Relaxed surfaces of Cu2ZnSiSe2S2 (P1)

Miller indices refer to the conventional cell with roughly a = 5.4 Å, b = 5.4 Å, c = 6.6 Å, alpha = 65.8°, beta = 65.8°, gamma = 90.0°. A slab's termination, or an adsorbate's site, needn't be the most stable one. Unless it was free, the lattice is the bulk crystal's, which may come from another functional.

A (100) slab (6 Cu, 6 S, 6 Se, 3 Si and 3 Zn atoms), relaxed in r2SCAN with the first 10 atoms held:
24
Lattice="5.4117 0 0 2.7037 5.938 0 0 0 28.0412" pbc="T T F"
Cu 5.282 2.423 11.285
Se 6.863 4.183 11.913
Zn 2.715 0.088 12.566
S 4.019 1.938 13.139
Si 2.782 3.622 13.699
S 3.994 5.314 14.282
Cu 5.422 1.186 14.76
Se 1.393 3.041 15.431
Cu 5.282 4.836 16.128
Se 4.159 0.658 16.757
Se 1.547 1.795 7.041
Zn 5.749 3.441 8.212
S 6.702 5.506 8.22
Si 2.752 1.2 8.807
S 3.941 2.913 9.518
Cu 2.666 4.766 9.827
Se 1.387 0.624 10.614
Zn 2.712 2.512 17.365
S 4.011 4.381 17.969
Si 5.448 0.108 18.569
S 1.193 1.886 19.117
Cu 5.707 4.01 19.318
Cu 2.756 0.734 20.017
Se 7.206 5.362 20.548

A (100) slab (12 Cu, 12 S, 12 Se, 6 Si and 6 Zn atoms), relaxed in r2SCAN with the first 20 atoms held:
48
Lattice="6.5246 0 0 2.0395 9.8503 0 0 0 28.6701" pbc="T T F"
Cu 2.151 1.122 11.913
Cu 6.433 6.047 11.913
Se 4.408 0.413 12.542
Se 2.166 5.338 12.542
Zn 5.487 2.491 13.194
Zn 3.245 7.416 13.194
S 1.187 2.071 13.768
S 5.469 6.996 13.768
Si 2.207 3.895 14.328
Si 6.489 8.82 14.328
S 4.249 3.492 14.911
S 2.006 8.417 14.911
Cu 1.083 0.482 15.389
Cu 5.365 5.407 15.389
Se 1.102 4.917 16.06
Se 5.384 9.842 16.06
Cu 4.347 2.122 16.757
Cu 2.105 7.047 16.757
Se 6.604 1.413 17.386
Se 4.362 6.338 17.386
Se 6.634 4.117 7.55
Se 4.321 9.183 7.599
Cu 4.597 4.865 8.188
S 5.566 1.023 8.767
Zn 7.291 6.034 8.812
Zn 3.294 1.055 8.863
S 3.068 6.155 8.904
Si 4.202 7.958 9.445
Si 6.525 2.785 9.465
S 2.065 2.522 10.093
S 6.226 7.476 10.138
Cu 3.194 4.477 10.488
Cu 7.395 9.413 10.49
Se 5.441 3.901 11.153
Se 3.123 8.887 11.218
Zn 1.142 3.476 18.097
Zn 5.384 8.411 18.139
S 3.38 3.099 18.56
S 7.655 8.012 18.556
Si 2.186 9.81 19.216
Si 4.313 4.967 19.263
S 6.439 4.626 19.729
Cu 3.632 1.32 19.848
S 4.203 9.451 19.811
Cu 1.475 6.262 19.864
Cu 6.049 2.729 20.626
Se 5.543 0.596 21.09
Se 3.384 5.732 21.079

A (011) slab (6 Cu, 6 S, 6 Se, 3 Si and 3 Zn atoms), relaxed in r2SCAN with the first 8 atoms held:
24
Lattice="5.4111 0 0 -2.648 5.965 0 0 0 27.8371" pbc="T T F"
Se 1.241 0.734 11.892
Zn 2.771 2.55 12.45
Se 1.365 4.416 13.12
Si -0.049 0.212 13.716
S 4.109 1.894 14.247
Cu -0.186 3.775 14.863
S -1.421 5.61 15.366
Cu 2.665 1.344 15.945
Se -1.512 4.243 7.058
Se 1.327 2.018 8.139
Zn -0.246 5.867 8.188
Si 2.707 3.683 8.842
S 1.511 5.391 9.546
Cu -0.105 1.36 9.929
S 3.97 3.108 10.553
Cu -0.035 4.815 11.101
Se 1.241 3.195 16.725
Zn 2.783 5.011 17.234
Se 4.035 0.933 17.941
Si -0.004 2.687 18.577
S -1.221 4.437 19.089
Cu 2.233 0.59 19.38
Cu 2.592 3.29 19.94
S 0.912 2.064 20.411

A (010) slab (6 Cu, 6 S, 6 Se, 3 Si and 3 Zn atoms), relaxed in r2SCAN with the first 10 atoms held:
24
Lattice="5.4111 0 0 -2.6477 5.9632 0 0 0 28.0557" pbc="T T F"
S -1.186 2.809 11.339
Cu 2.781 1.112 11.893
Se 1.481 5.205 12.715
Cu -0.07 3.418 13.223
Se 1.357 1.577 13.838
Si 2.83 5.758 14.49
S -1.305 4.091 15.002
Zn 2.887 2.194 15.635
S 4.225 0.355 16.162
Cu 0.133 4.622 16.717
Se 4.586 1.567 7.612
Cu 2.839 2.893 8.031
Cu 2.956 0.405 8.821
Se 1.249 4.129 9.022
Si 0.03 2.254 9.644
S 1.312 0.606 10.232
Zn 2.87 4.633 10.849
Se 1.478 2.744 17.499
Cu -0.118 1.011 18.119
Se -1.336 5.094 18.585
Si 2.802 3.286 19.346
S 4.101 1.692 19.902
Zn 0.571 5.564 19.946
S 1.663 3.896 20.966

A (101) slab (6 Cu, 6 S, 6 Se, 3 Si and 3 Zn atoms), relaxed in r2SCAN with the first 8 atoms held:
24
Lattice="5.4117 0 0 2.704 5.9904 0 0 0 27.8437" pbc="T T F"
Cu 2.574 3.488 11.871
S 1.311 1.703 12.571
Cu 5.418 5.94 12.916
Se 4.155 4.015 13.664
Si 5.486 2.241 14.262
Se 4.097 0.499 14.81
Zn 2.711 4.572 15.538
S 1.287 2.765 15.973
S 6.345 4.132 7.531
Cu 2.612 5.369 7.91
Cu 2.411 2.838 8.536
Se 1.538 0.609 8.847
Si 5.521 4.752 9.419
Se 4.134 3.018 10.047
Zn 5.437 1.059 10.774
S 6.697 5.26 11.153
Cu 2.541 0.976 16.718
S 3.999 5.159 17.347
Cu 5.503 3.493 17.812
Se 4.21 1.516 18.367
Si 2.78 5.692 19.102
Zn 2.341 1.929 19.765
Se 6.749 4.075 19.768
S 1.213 0.265 20.738
